Relaxed structures: I4/mmm ZrAl3(101) on R3m GeTe(11-20)

3 cells of ZrAl3(101) on 4 of GeTe(11-20), with [13-1] along [4-40-1]; the film is strained by +1.7% and −3.5% in the plane and +0.6% along its normal. The learned potential PET-MAD placed the film on the substrate, for up to three pairs of terminations. DFT then relaxed up to 6 Å on each side of the interface, with the rest of the substrate held and the rest of the film rigid, and the same atoms of each slab alone.

The interface (54 Al, 44 Ge, 44 Te and 18 Zr atoms), relaxed in r2SCAN+rVV10:
160
Lattice="-8.358 6.0019 0 -8.92 -6.0019 0 0 0 48" pbc="T T F"
Te -9.135 -3.241 7.042
Te -13.173 2.761 7.042
Te -8.854 2.761 7.042
Te -4.534 2.761 7.042
Ge -13.258 0.068 7.311
Ge -8.939 0.068 7.311
Ge -4.619 0.068 7.311
Ge -0.3 0.068 7.311
Ge -11.16 -3.065 8.922
Ge -6.84 -3.065 8.922
Ge -10.879 2.937 8.922
Ge -6.559 2.937 8.922
Te -15.475 -0.219 9.115
Te -11.156 -0.219 9.115
Te -6.836 -0.219 9.115
Te -2.517 -0.219 9.115
Te -9.098 -3.207 11.308
Te -4.778 -3.207 11.308
Te -8.817 2.794 11.308
Te -4.497 2.795 11.308
Ge -9.007 -5.924 11.387
Ge -13.045 0.078 11.387
Ge -8.726 0.078 11.387
Ge -4.406 0.078 11.387
Ge -10.958 -3.014 13.372
Ge -6.638 -3.014 13.372
Te -15.426 -0.207 13.372
Te -11.106 -0.207 13.372
Te -6.787 -0.207 13.372
Te -2.467 -0.207 13.372
Ge -10.677 2.988 13.372
Ge -6.358 2.988 13.372
Te -9.087 -3.208 15.46
Te -4.768 -3.208 15.46
Ge -12.977 -0.013 15.46
Ge -8.658 -0.013 15.46
Ge -4.338 -0.013 15.46
Ge -0.019 -0.013 15.46
Te -8.806 2.794 15.46
Te -4.487 2.794 15.46
Ge -10.958 -3.014 17.549
Ge -6.638 -3.014 17.549
Te -15.426 -0.207 17.549
Te -11.106 -0.207 17.549
Te -6.787 -0.207 17.549
Te -2.467 -0.207 17.549
Ge -10.677 2.988 17.549
Ge -6.358 2.988 17.549
Te -9.087 -3.208 19.637
Te -4.768 -3.208 19.637
Ge -12.977 -0.013 19.637
Ge -8.658 -0.013 19.637
Ge -4.338 -0.013 19.637
Ge -0.019 -0.013 19.637
Te -8.806 2.794 19.637
Te -4.487 2.794 19.637
Ge -10.958 -3.014 21.725
Ge -6.638 -3.014 21.725
Te -15.426 -0.207 21.725
Te -11.106 -0.207 21.725
Te -6.787 -0.207 21.725
Te -2.467 -0.207 21.725
Ge -10.677 2.988 21.725
Ge -6.358 2.988 21.725
Te -4.815 -3.199 23.839
Ge -4.344 0.006 23.838
Te -8.827 2.82 23.809
Te -4.411 2.823 23.77
Te -9.01 -3.178 23.905
Ge -13.066 -0.039 23.938
Ge -8.911 -0.035 23.904
Ge -0.082 -0.032 23.993
Te -6.788 -0.195 25.721
Ge -10.875 3.108 25.681
Ge -11.047 -2.884 25.823
Ge -6.808 -2.923 25.821
Ge -6.396 3.154 25.759
Te -11.126 -0.151 25.897
Te -15.375 -0.15 25.919
Te -2.51 -0.178 25.959
Te -8.744 2.888 27.57
Te -4.521 3.12 27.983
Te -9.19 -2.834 28.072
Ge -8.78 5.49 28.216
Ge -7.524 0.43 28.331
Te -5.023 -2.857 28.828
Ge -5.216 0.899 29.04
Ge -12.191 -0.432 29.484
Al -11.094 1.744 29.84
Al -11.299 -2.763 29.94
Al -2.597 -0.686 29.943
Zr -9.2 -0.676 30.213
Zr -9.285 -4.729 30.271
Zr -8.888 3.353 30.366
Al -7.244 -2.707 30.675
Al -15.783 -0.69 30.717
Al -7.103 1.289 30.878
Zr -5.177 -0.764 31.143
Zr -5.025 3.288 31.079
Zr -13.705 1.256 31.158
Al -2.952 1.304 31.751
Al -11.677 -0.677 31.949
Al -11.449 3.389 31.863
Al -9.697 -2.682 32.218
Al -9.555 1.341 32.232
Al -9.307 5.335 32.269
Al -7.56 -0.709 32.643
Al -7.741 -4.711 32.662
Al -7.338 3.337 32.704
Al -5.606 -2.721 33.157
Al -14.161 -0.733 33.166
Al -5.397 1.301 33.168
Al -12.229 -2.715 33.664
Al -3.49 -0.676 33.71
Al -12.034 1.326 33.703
Zr -10.128 -4.662 34.215
Zr -9.927 -0.673 34.207
Zr -9.737 3.331 34.239
Al -8.096 -2.691 34.663
Al -7.903 1.314 34.652
Al -7.728 5.32 34.683
Zr -6.081 -0.702 35.095
Zr -14.626 1.296 35.097
Zr -5.89 3.302 35.12
Al -4.013 -2.678 35.645
Al -12.558 -0.677 35.645
Al -3.826 1.323 35.645
Al -10.651 -2.67 36.114
Al -1.918 -0.67 36.114
Al -10.463 1.331 36.114
Al -8.637 -4.681 36.632
Al -8.449 -0.68 36.632
Al -8.262 3.322 36.632
Al -6.473 -2.696 37.147
Al -15.019 -0.696 37.147
Al -6.286 1.305 37.147
Al -13.1 -2.684 37.619
Al -4.367 -0.683 37.619
Al -12.913 1.318 37.619
Zr -10.847 -0.662 38.067
Zr -2.114 1.339 38.067
Zr -10.659 3.34 38.067
Al -9.029 -2.672 38.597
Al -8.842 1.329 38.597
Al -8.655 5.331 38.597
Zr -7.167 -4.69 39.074
Zr -6.98 -0.689 39.074
Zr -6.792 3.312 39.074
Al -4.883 -2.693 39.514
Al -13.428 -0.693 39.514
Al -4.696 1.308 39.514
Al -11.521 -2.639 40.071
Al -2.788 -0.639 40.071
Al -11.334 1.362 40.071
Al -9.668 -4.622 40.646
Al -9.48 -0.621 40.646
Al -9.293 3.381 40.646
Al -7.774 -2.677 41.014
Al -16.32 -0.676 41.014
Al -7.587 1.324 41.014

The strained slab of I4/mmm ZrAl3(101) alone (54 Al and 18 Zr atoms), relaxed in r2SCAN+rVV10:
72
Lattice="-8.358 6.0019 0 -8.92 -6.0019 0 0 0 24" pbc="T T F"
Al -11.293 -2.589 6.489
Al -2.561 -0.589 6.489
Al -11.106 1.412 6.489
Zr -9.326 -4.641 6.782
Zr -9.139 -0.64 6.782
Zr -8.951 3.361 6.782
Al -7.263 -2.671 7.147
Al -15.808 -0.671 7.147
Al -7.076 1.33 7.147
Zr -5.214 -0.691 7.65
Zr -13.759 1.31 7.65
Zr -5.027 3.31 7.65
Al -11.67 -0.628 8.27
Al -2.937 1.373 8.27
Al -11.483 3.374 8.27
Al -9.707 -2.639 8.711
Al -0.974 -0.639 8.711
Al -9.519 1.362 8.711
Al -7.755 -4.665 9.135
Al -7.568 -0.664 9.135
Al -7.38 3.337 9.135
Al -5.591 -2.676 9.633
Al -14.137 -0.676 9.633
Al -5.404 1.325 9.633
Al -12.218 -2.657 10.15
Al -3.485 -0.656 10.15
Al -12.03 1.344 10.15
Zr -10.123 -4.642 10.718
Zr -9.936 -0.641 10.718
Zr -9.748 3.36 10.718
Al -8.102 -2.654 11.164
Al -7.915 1.347 11.164
Al -7.728 5.348 11.164
Zr -6.08 -0.666 11.576
Zr -14.625 1.334 11.576
Zr -5.892 3.335 11.576
Al -4.019 -2.647 12.13
Al -12.564 -0.646 12.13
Al -3.831 1.354 12.13
Al -10.656 -2.639 12.598
Al -1.924 -0.639 12.598
Al -10.469 1.362 12.598
Al -8.642 -4.65 13.117
Al -8.455 -0.649 13.117
Al -8.268 3.353 13.117
Al -6.479 -2.665 13.631
Al -15.024 -0.665 13.631
Al -6.292 1.336 13.631
Al -13.106 -2.653 14.104
Al -4.373 -0.652 14.104
Al -12.919 1.349 14.104
Zr -10.852 -0.631 14.551
Zr -2.12 1.37 14.551
Zr -10.665 3.371 14.551
Al -9.035 -2.641 15.081
Al -8.848 1.36 15.081
Al -8.66 5.362 15.081
Zr -7.173 -4.659 15.558
Zr -6.986 -0.658 15.558
Zr -6.798 3.343 15.558
Al -4.889 -2.663 15.998
Al -13.434 -0.662 15.998
Al -4.701 1.339 15.998
Al -11.527 -2.608 16.556
Al -2.794 -0.608 16.556
Al -11.339 1.393 16.556
Al -9.674 -4.591 17.13
Al -9.486 -0.589 17.13
Al -9.299 3.412 17.13
Al -7.78 -2.646 17.498
Al -16.325 -0.645 17.498
Al -7.593 1.355 17.498

The interface (54 Al, 44 Ge, 44 Te and 18 Zr atoms), relaxed in r2SCAN+rVV10:
160
Lattice="-8.358 6.0019 0 -8.92 -6.0019 0 0 0 48" pbc="T T F"
Te -9.135 -3.241 7.06
Te -13.173 2.761 7.06
Te -8.854 2.761 7.06
Te -4.534 2.761 7.06
Ge -13.258 0.068 7.329
Ge -8.939 0.068 7.329
Ge -4.619 0.068 7.329
Ge -0.3 0.068 7.329
Ge -11.16 -3.065 8.94
Ge -6.84 -3.065 8.94
Ge -10.879 2.937 8.94
Ge -6.559 2.937 8.94
Te -15.475 -0.219 9.133
Te -11.156 -0.219 9.133
Te -6.836 -0.219 9.133
Te -2.517 -0.219 9.133
Te -9.098 -3.207 11.326
Te -4.778 -3.207 11.326
Te -8.817 2.794 11.326
Te -4.497 2.795 11.326
Ge -9.007 -5.924 11.405
Ge -13.045 0.078 11.405
Ge -8.726 0.078 11.405
Ge -4.406 0.078 11.405
Ge -10.958 -3.014 13.39
Ge -6.638 -3.014 13.39
Te -15.426 -0.207 13.39
Te -11.106 -0.207 13.39
Te -6.787 -0.207 13.39
Te -2.467 -0.207 13.39
Ge -10.677 2.988 13.39
Ge -6.358 2.988 13.39
Te -9.087 -3.208 15.478
Te -4.768 -3.208 15.478
Ge -12.977 -0.013 15.478
Ge -8.658 -0.013 15.478
Ge -4.338 -0.013 15.478
Ge -0.019 -0.013 15.478
Te -8.806 2.794 15.478
Te -4.487 2.794 15.478
Ge -10.958 -3.014 17.567
Ge -6.638 -3.014 17.567
Te -15.426 -0.207 17.567
Te -11.106 -0.207 17.567
Te -6.787 -0.207 17.567
Te -2.467 -0.207 17.567
Ge -10.677 2.988 17.567
Ge -6.358 2.988 17.567
Te -9.087 -3.208 19.655
Te -4.768 -3.208 19.655
Ge -12.977 -0.013 19.655
Ge -8.658 -0.013 19.655
Ge -4.338 -0.013 19.655
Ge -0.019 -0.013 19.655
Te -8.806 2.794 19.655
Te -4.487 2.794 19.655
Ge -10.958 -3.014 21.743
Ge -6.638 -3.014 21.743
Te -15.426 -0.207 21.743
Te -11.106 -0.207 21.743
Te -6.787 -0.207 21.743
Te -2.467 -0.207 21.743
Ge -10.677 2.988 21.743
Ge -6.358 2.988 21.743
Te -9.075 -3.208 23.781
Te -8.784 2.803 23.801
Te -4.81 -3.18 23.892
Ge -13.089 -0.029 23.92
Ge -8.704 -0.025 23.895
Ge -4.275 -0.025 23.922
Ge -0.12 -0.035 23.915
Te -4.399 2.811 23.863
Ge -11.087 -2.945 25.677
Ge -6.778 -3.001 25.845
Te -15.499 -0.154 25.937
Te -11.059 -0.216 25.867
Te -2.369 -0.204 25.906
Ge -10.628 3.06 25.908
Ge -6.598 3.086 25.915
Te -6.849 -0.174 26.062
Te -4.502 2.78 27.719
Te -13.178 2.655 27.794
Ge -13.068 -0.311 27.867
Te -8.674 2.999 28.03
Ge -8.254 0.371 28.39
Te -9.215 -2.683 28.916
Ge -3.443 -0.357 28.894
Ge -16.09 -0.258 29.338
Al -5.847 -0.325 29.672
Al -5.611 3.777 29.84
Al -14.33 1.53 29.853
Al -3.751 -2.456 30.344
Al -12.392 -0.359 30.372
Al -3.708 1.707 30.353
Al -1.901 -0.34 30.944
Al -10.387 1.56 30.856
Al -10.699 -2.393 31.013
Zr -8.333 -0.447 31.052
Zr -8.179 3.69 31.14
Zr -8.507 -4.396 31.244
Al -6.31 1.664 31.607
Al -6.438 -2.391 31.653
Al -14.99 -0.374 31.838
Zr -13.178 -2.384 32.313
Zr -4.488 -0.378 32.28
Zr -12.978 1.633 32.319
Al -11.123 -4.398 32.803
Al -10.914 -0.351 32.785
Al -10.737 3.633 32.784
Al -8.796 1.633 33.135
Al -8.953 -2.354 33.191
Al -8.597 5.626 33.245
Al -7.037 -4.356 33.707
Al -6.872 -0.37 33.657
Al -6.697 3.597 33.673
Al -4.908 -2.376 34.213
Al -13.393 -0.383 34.244
Al -4.719 1.612 34.215
Al -11.433 -2.369 34.712
Al -2.724 -0.383 34.722
Al -11.246 1.643 34.724
Zr -9.397 -4.363 35.233
Zr -9.203 -0.358 35.228
Zr -9.023 3.633 35.234
Al -7.38 -2.371 35.681
Al -15.926 -0.37 35.681
Al -7.193 1.631 35.681
Zr -5.359 -0.379 36.12
Zr -13.905 1.621 36.12
Zr -5.172 3.622 36.12
Al -11.808 -0.376 36.641
Al -3.076 1.625 36.641
Al -11.621 3.625 36.641
Al -9.857 -2.363 37.2
Al -1.124 -0.362 37.2
Al -9.67 1.639 37.2
Al -7.943 -4.367 37.677
Al -7.756 -0.366 37.677
Al -7.569 3.635 37.677
Al -5.839 -2.378 38.073
Al -14.384 -0.378 38.073
Al -5.652 1.623 38.073
Al -12.375 -2.38 38.468
Al -3.642 -0.379 38.468
Al -12.187 1.622 38.468
Zr -10.32 -4.377 39.185
Zr -10.132 -0.376 39.185
Zr -9.945 3.625 39.185
Al -8.258 -2.357 39.757
Al -8.07 1.644 39.757
Al -7.883 5.646 39.757
Zr -6.194 -0.355 39.995
Zr -14.739 1.646 39.995
Zr -6.006 3.647 39.995
Al -4.327 -2.368 40.375
Al -12.873 -0.367 40.375
Al -4.14 1.634 40.375
Al -11.462 -2.406 40.96
Al -2.729 -0.405 40.96
Al -11.275 1.596 40.96

The strained slab of I4/mmm ZrAl3(101) alone (54 Al and 18 Zr atoms), relaxed in r2SCAN+rVV10:
72
Lattice="-8.358 6.0019 0 -8.92 -6.0019 0 0 0 25.6" pbc="T T F"
Al -5.679 -0.388 7.184
Al -14.223 1.618 7.184
Al -5.489 3.618 7.183
Al -3.849 -2.378 7.761
Al -12.394 -0.377 7.761
Al -3.661 1.623 7.76
Al -10.619 -2.357 8.275
Al -1.886 -0.357 8.275
Al -10.431 1.644 8.276
Zr -8.525 -4.35 8.614
Zr -8.338 -0.348 8.614
Zr -8.15 3.653 8.614
Al -6.453 -2.356 9.066
Al -14.998 -0.355 9.063
Al -6.265 1.645 9.062
Zr -13.167 -2.357 9.778
Zr -4.434 -0.356 9.777
Zr -12.98 1.645 9.778
Al -11.121 -4.354 10.199
Al -10.934 -0.353 10.199
Al -10.746 3.648 10.199
Al -9.003 -2.34 10.605
Al -8.815 1.661 10.605
Al -8.628 5.662 10.605
Al -7.056 -4.357 11.103
Al -6.868 -0.355 11.103
Al -6.681 3.646 11.103
Al -4.9 -2.362 11.675
Al -13.446 -0.362 11.675
Al -4.713 1.639 11.675
Al -11.448 -2.347 12.17
Al -2.715 -0.346 12.17
Al -11.261 1.654 12.17
Zr -9.402 -4.339 12.676
Zr -9.214 -0.338 12.676
Zr -9.027 3.663 12.676
Al -7.389 -2.349 13.132
Al -15.934 -0.349 13.132
Al -7.202 1.652 13.132
Zr -5.368 -0.358 13.571
Zr -13.913 1.643 13.571
Zr -5.18 3.643 13.571
Al -11.817 -0.355 14.092
Al -3.084 1.646 14.092
Al -11.63 3.647 14.092
Al -9.865 -2.341 14.651
Al -1.133 -0.341 14.651
Al -9.678 1.66 14.651
Al -7.952 -4.346 15.128
Al -7.765 -0.345 15.128
Al -7.577 3.657 15.128
Al -5.848 -2.357 15.524
Al -14.393 -0.356 15.524
Al -5.66 1.644 15.524
Al -12.383 -2.358 15.919
Al -3.65 -0.358 15.919
Al -12.196 1.643 15.919
Zr -10.328 -4.356 16.636
Zr -10.141 -0.355 16.636
Zr -9.953 3.647 16.636
Al -8.266 -2.336 17.208
Al -8.079 1.666 17.208
Al -7.892 5.667 17.208
Zr -6.202 -0.334 17.446
Zr -14.747 1.667 17.446
Zr -6.015 3.668 17.446
Al -4.336 -2.346 17.826
Al -12.881 -0.346 17.826
Al -4.149 1.655 17.826
Al -11.47 -2.384 18.411
Al -2.738 -0.384 18.411
Al -11.283 1.617 18.411

The interface (54 Al, 44 Ge, 44 Te and 18 Zr atoms), relaxed in r2SCAN+rVV10:
160
Lattice="-8.358 6.0019 0 -8.92 -6.0019 0 0 0 48" pbc="T T F"
Te -9.135 -3.241 6.931
Te -13.173 2.761 6.931
Te -8.854 2.761 6.931
Te -4.534 2.761 6.931
Ge -13.258 0.068 7.201
Ge -8.939 0.068 7.201
Ge -4.619 0.068 7.201
Ge -0.3 0.068 7.201
Ge -11.16 -3.065 8.812
Ge -6.84 -3.065 8.812
Ge -10.879 2.937 8.812
Ge -6.559 2.937 8.812
Te -15.475 -0.219 9.005
Te -11.156 -0.219 9.005
Te -6.836 -0.219 9.005
Te -2.517 -0.219 9.005
Te -9.098 -3.207 11.198
Te -4.778 -3.207 11.198
Te -8.817 2.794 11.198
Te -4.497 2.795 11.198
Ge -9.007 -5.924 11.277
Ge -13.045 0.078 11.277
Ge -8.726 0.078 11.277
Ge -4.406 0.078 11.277
Ge -10.958 -3.014 13.261
Ge -6.638 -3.014 13.261
Te -15.426 -0.207 13.261
Te -11.106 -0.207 13.261
Te -6.787 -0.207 13.261
Te -2.467 -0.207 13.261
Ge -10.677 2.988 13.261
Ge -6.358 2.988 13.261
Te -9.087 -3.208 15.35
Te -4.768 -3.208 15.35
Ge -12.977 -0.013 15.35
Ge -8.658 -0.013 15.35
Ge -4.338 -0.013 15.35
Ge -0.019 -0.013 15.35
Te -8.806 2.794 15.35
Te -4.487 2.794 15.35
Ge -10.958 -3.014 17.438
Ge -6.638 -3.014 17.438
Te -15.426 -0.207 17.438
Te -11.106 -0.207 17.438
Te -6.787 -0.207 17.438
Te -2.467 -0.207 17.438
Ge -10.677 2.988 17.438
Ge -6.358 2.988 17.438
Te -9.087 -3.208 19.526
Te -4.768 -3.208 19.526
Ge -12.977 -0.013 19.526
Ge -8.658 -0.013 19.526
Ge -4.338 -0.013 19.526
Ge -0.019 -0.013 19.526
Te -8.806 2.794 19.526
Te -4.487 2.794 19.526
Ge -10.958 -3.014 21.615
Ge -6.638 -3.014 21.615
Te -15.426 -0.207 21.615
Te -11.106 -0.207 21.615
Te -6.787 -0.207 21.615
Te -2.467 -0.207 21.615
Ge -10.677 2.988 21.615
Ge -6.358 2.988 21.615
Te -9.073 -3.191 23.681
Te -12.975 2.76 23.745
Te -4.546 2.76 23.75
Ge -8.336 5.958 23.733
Ge -8.693 -0.057 23.794
Te -8.808 2.821 23.838
Ge -13.124 -0.106 23.906
Ge -4.633 -0.105 23.961
Ge -6.793 -2.951 25.541
Ge -6.537 3.114 25.634
Ge -11.068 -3.005 25.67
Ge -10.88 2.96 25.679
Te -15.398 -0.194 25.768
Te -6.804 -0.226 25.796
Te -11.171 -0.257 25.853
Te -2.76 -0.334 26.054
Te -8.973 -3.078 27.55
Te -5.423 -3.203 28.189
Te -12.86 -3.112 28.398
Ge -12.057 0.721 28.578
Ge -3.545 -0.966 28.667
Te -7.992 2.892 28.812
Ge -8.207 -5.302 29.178
Ge -8.049 -0.936 29.193
Al -9.799 0.959 29.61
Al -9.588 4.995 29.588
Al -10.346 -3.076 29.811
Al -12.168 -1.137 30.395
Al -3.381 0.977 30.384
Al -11.758 2.898 30.397
Zr -5.674 -1.187 30.577
Zr -14.206 0.973 30.618
Zr -5.601 2.913 30.754
Al -7.808 -3.093 31.096
Al -7.462 0.854 31.302
Al -7.274 4.984 31.34
Zr -9.742 -5.089 31.725
Zr -9.56 -1.047 31.701
Zr -9.253 2.937 31.696
Al -3.023 -1.093 32.223
Al -11.575 0.916 32.236
Al -11.819 -3.092 32.3
Al -5.204 -3.096 32.636
Al -5.012 0.878 32.644
Al -13.752 -1.079 32.667
Al -7.157 -1.128 33.15
Al -15.692 0.968 33.158
Al -6.969 2.906 33.194
Al -9.312 -3.067 33.669
Al -9.119 0.929 33.685
Al -8.943 4.933 33.696
Al -11.076 2.921 34.136
Al -11.268 -1.076 34.157
Al -2.539 0.912 34.157
Zr -4.791 -1.102 34.661
Zr -13.338 0.916 34.663
Zr -4.621 2.907 34.671
Al -6.808 -3.082 35.144
Al -15.358 -1.074 35.139
Al -6.628 0.902 35.14
Zr -8.83 -5.076 35.61
Zr -8.643 -1.075 35.61
Zr -8.456 2.926 35.61
Al -10.894 -3.086 36.11
Al -2.161 -1.085 36.11
Al -10.706 0.916 36.11
Al -12.839 -1.087 36.588
Al -4.106 0.914 36.588
Al -12.651 2.915 36.588
Al -6.285 -1.082 37.146
Al -14.83 0.919 37.146
Al -6.097 2.919 37.146
Al -8.403 -3.068 37.65
Al -8.216 0.933 37.65
Al -8.029 4.935 37.65
Al -10.356 -1.088 38.055
Al -1.623 0.912 38.055
Al -10.168 2.913 38.055
Zr -12.587 -3.086 38.487
Zr -3.854 -1.085 38.487
Zr -12.399 0.915 38.487
Al -5.878 -3.087 39.194
Al -14.423 -1.087 39.194
Al -5.691 0.914 39.194
Zr -7.949 -5.08 39.624
Zr -7.762 -1.078 39.624
Zr -7.575 2.923 39.624
Al -10.039 -3.094 39.958
Al -9.851 0.907 39.958
Al -9.664 4.908 39.958
Al -11.823 -1.093 40.475
Al -3.09 0.908 40.475
Al -11.636 2.909 40.475
Al -5.186 -1.103 41.089
Al -13.731 0.897 41.089
Al -4.998 2.898 41.089

The strained slab of I4/mmm ZrAl3(101) alone (54 Al and 18 Zr atoms), relaxed in r2SCAN+rVV10:
72
Lattice="-8.358 6.0019 0 -8.92 -6.0019 0 0 0 25.6" pbc="T T F"
Al -10.777 -3.117 7.218
Al -2.045 -1.116 7.218
Al -10.59 0.885 7.218
Al -12.245 -1.084 7.632
Al -3.512 0.917 7.632
Al -12.058 2.918 7.632
Zr -5.581 -1.075 8.088
Zr -14.127 0.926 8.088
Zr -5.394 2.927 8.088
Al -7.685 -3.078 8.414
Al -7.498 0.923 8.414
Al -7.311 4.925 8.414
Zr -9.748 -5.089 8.996
Zr -9.561 -1.088 8.996
Zr -9.373 2.913 8.996
Al -11.796 -3.086 9.665
Al -3.064 -1.085 9.665
Al -11.609 0.916 9.665
Al -5.229 -3.089 10.027
Al -13.774 -1.088 10.027
Al -5.041 0.912 10.027
Al -7.164 -1.076 10.448
Al -15.709 0.925 10.448
Al -6.976 2.925 10.448
Al -9.284 -3.076 10.966
Al -9.097 0.925 10.966
Al -8.909 4.926 10.966
Al -11.235 -1.084 11.495
Al -2.503 0.916 11.495
Al -11.048 2.917 11.495
Zr -4.798 -1.092 12.005
Zr -13.343 0.909 12.005
Zr -4.611 2.909 12.005
Al -6.814 -3.082 12.459
Al -15.359 -1.081 12.459
Al -6.627 0.919 12.459
Zr -8.825 -5.076 12.93
Zr -8.638 -1.075 12.93
Zr -8.451 2.926 12.93
Al -10.889 -3.086 13.43
Al -2.156 -1.085 13.43
Al -10.701 0.916 13.43
Al -12.834 -1.087 13.908
Al -4.101 0.914 13.908
Al -12.646 2.915 13.908
Al -6.279 -1.082 14.466
Al -14.825 0.919 14.466
Al -6.092 2.919 14.466
Al -8.398 -3.068 14.97
Al -8.211 0.933 14.97
Al -8.024 4.935 14.97
Al -10.35 -1.088 15.375
Al -1.618 0.912 15.375
Al -10.163 2.913 15.375
Zr -12.582 -3.086 15.807
Zr -3.849 -1.085 15.807
Zr -12.394 0.915 15.807
Al -5.873 -3.087 16.513
Al -14.418 -1.087 16.513
Al -5.686 0.914 16.513
Zr -7.944 -5.08 16.944
Zr -7.757 -1.078 16.944
Zr -7.57 2.923 16.944
Al -10.033 -3.094 17.277
Al -9.846 0.907 17.277
Al -9.659 4.908 17.277
Al -11.818 -1.093 17.795
Al -3.085 0.908 17.795
Al -11.631 2.909 17.795
Al -5.181 -1.104 18.409
Al -13.726 0.897 18.409
Al -4.993 2.898 18.409
